Relaxed structures from a DFT study of atomic Cl adsorbed on Hf/N-terminated HfN(100)

They can include metastable forms and reference structures, such as a clean host or a free molecule. Learned potentials proposed many of the starting structures, and made any amorphous part.

A slab (ClHf40N40), relaxed in rev-vdW-DF2 with the first 40 atoms held:
81
Lattice="10.1277 0 0 0 10.1277 0 0 0 22.5" pbc="T T F"
N 0.01 0 6
Hf 5.074 0 6
N 3.048 1.013 6
Hf 8.112 1.013 6
Hf 1.023 2.026 6
N 6.087 2.026 6
Hf 4.061 3.038 6
N 9.125 3.038 6
N 2.035 4.051 6
Hf 7.099 4.051 6
Hf 0.01 5.064 6
N 5.074 5.064 6
Hf 3.048 6.077 6
N 8.112 6.077 6
N 1.023 7.089 6
Hf 6.087 7.089 6
N 4.061 8.102 6
Hf 9.125 8.102 6
Hf 2.035 9.115 6
N 7.099 9.115 6
Hf 0.01 0 8.265
N 5.074 0 8.265
Hf 3.048 1.013 8.265
N 8.112 1.013 8.265
N 1.023 2.026 8.265
Hf 6.087 2.026 8.265
N 4.061 3.038 8.265
Hf 9.125 3.038 8.265
Hf 2.035 4.051 8.265
N 7.099 4.051 8.265
N 0.01 5.064 8.265
Hf 5.074 5.064 8.265
N 3.048 6.077 8.265
Hf 8.112 6.077 8.265
Hf 1.023 7.089 8.265
N 6.087 7.089 8.265
Hf 4.061 8.102 8.265
N 9.125 8.102 8.265
N 2.035 9.115 8.265
Hf 7.099 9.115 8.265
Hf 5.075 0.002 10.531
Hf 8.114 1.01 10.531
Hf 1.032 2.043 10.525
Hf 4.042 3.048 10.525
Hf 7.098 4.051 10.531
Hf 0.028 5.053 10.525
Hf 3.037 6.058 10.525
Hf 6.083 7.091 10.531
Hf 9.122 8.099 10.531
Hf 2.035 9.114 10.531
N 7.098 9.114 10.55
N 0.014 0.006 10.559
N 3.047 1.014 10.56
N 6.079 2.03 10.559
N 9.126 3.038 10.56
N 2.034 4.051 10.591
N 5.071 5.063 10.56
N 8.118 6.071 10.559
N 1.022 7.087 10.56
N 4.055 8.095 10.559
Hf 3.048 1.01 12.713
Hf 6.089 2.022 12.708
Hf 9.121 3.036 12.713
Hf 5.075 5.064 12.712
Hf 8.106 6.079 12.708
Hf 1.02 7.091 12.713
Hf 4.062 8.106 12.708
Hf 7.098 9.114 12.71
Hf 0.006 10.123 12.708
N 1.016 2.016 12.804
N 4.068 3.032 12.804
N -0.001 5.069 12.804
N 3.053 6.085 12.804
N 5.073 0.003 12.854
N 8.114 1.011 12.854
Hf 2.034 4.051 12.919
N 7.098 4.05 12.852
N 6.082 7.089 12.854
N 9.123 8.098 12.854
N 2.034 9.114 12.852
Cl 2.035 4.053 15.378

A slab (ClHf40N40), relaxed in rev-vdW-DF2 with the first 40 atoms held:
81
Lattice="10.1277 0 0 0 10.1277 0 0 0 22.5" pbc="T T F"
N 0.01 0 6
Hf 5.074 0 6
N 3.048 1.013 6
Hf 8.112 1.013 6
Hf 1.023 2.026 6
N 6.087 2.026 6
Hf 4.061 3.038 6
N 9.125 3.038 6
N 2.035 4.051 6
Hf 7.099 4.051 6
Hf 0.01 5.064 6
N 5.074 5.064 6
Hf 3.048 6.077 6
N 8.112 6.077 6
N 1.023 7.089 6
Hf 6.087 7.089 6
N 4.061 8.102 6
Hf 9.125 8.102 6
Hf 2.035 9.115 6
N 7.099 9.115 6
Hf 0.01 0 8.265
N 5.074 0 8.265
Hf 3.048 1.013 8.265
N 8.112 1.013 8.265
N 1.023 2.026 8.265
Hf 6.087 2.026 8.265
N 4.061 3.038 8.265
Hf 9.125 3.038 8.265
Hf 2.035 4.051 8.265
N 7.099 4.051 8.265
N 0.01 5.064 8.265
Hf 5.074 5.064 8.265
N 3.048 6.077 8.265
Hf 8.112 6.077 8.265
Hf 1.023 7.089 8.265
N 6.087 7.089 8.265
Hf 4.061 8.102 8.265
N 9.125 8.102 8.265
N 2.035 9.115 8.265
Hf 7.099 9.115 8.265
Hf 8.108 1.001 10.54
Hf 1.014 2.026 10.532
Hf 4.054 3.041 10.524
Hf 7.106 4.048 10.524
Hf 0.018 5.063 10.532
Hf 3.052 6.089 10.54
Hf 6.084 7.101 10.505
Hf 9.118 8.111 10.539
Hf 2.043 9.106 10.539
Hf 5.076 10.115 10.505
N 3.051 1.01 10.558
N 6.08 2.02 10.558
N 9.123 3.036 10.55
N 2.038 4.053 10.55
N 5.08 5.069 10.558
N 8.109 6.079 10.558
N 1.022 7.092 10.563
N 4.065 8.105 10.6
N 7.095 9.112 10.6
N 0.011 10.125 10.563
N 5.054 0.057 12.709
Hf 3.04 1.019 12.705
Hf 6.088 2.031 12.704
Hf 9.125 3.036 12.708
Hf 2.035 4.053 12.708
Hf 5.072 5.059 12.704
Hf 8.12 6.07 12.705
N 6.107 7.032 12.71
Hf 1.035 7.091 12.721
Hf 10.125 10.125 12.721
N 4.06 3.038 12.848
N 7.1 4.051 12.848
Hf 4.103 8.117 12.83
Hf 7.056 9.1 12.827
N 8.1 1.008 12.863
N 1.018 2.025 12.854
N 0.014 5.064 12.854
N 3.06 6.081 12.863
N 9.118 8.096 12.861
N 2.042 9.121 12.86
Cl 5.563 8.604 15.13
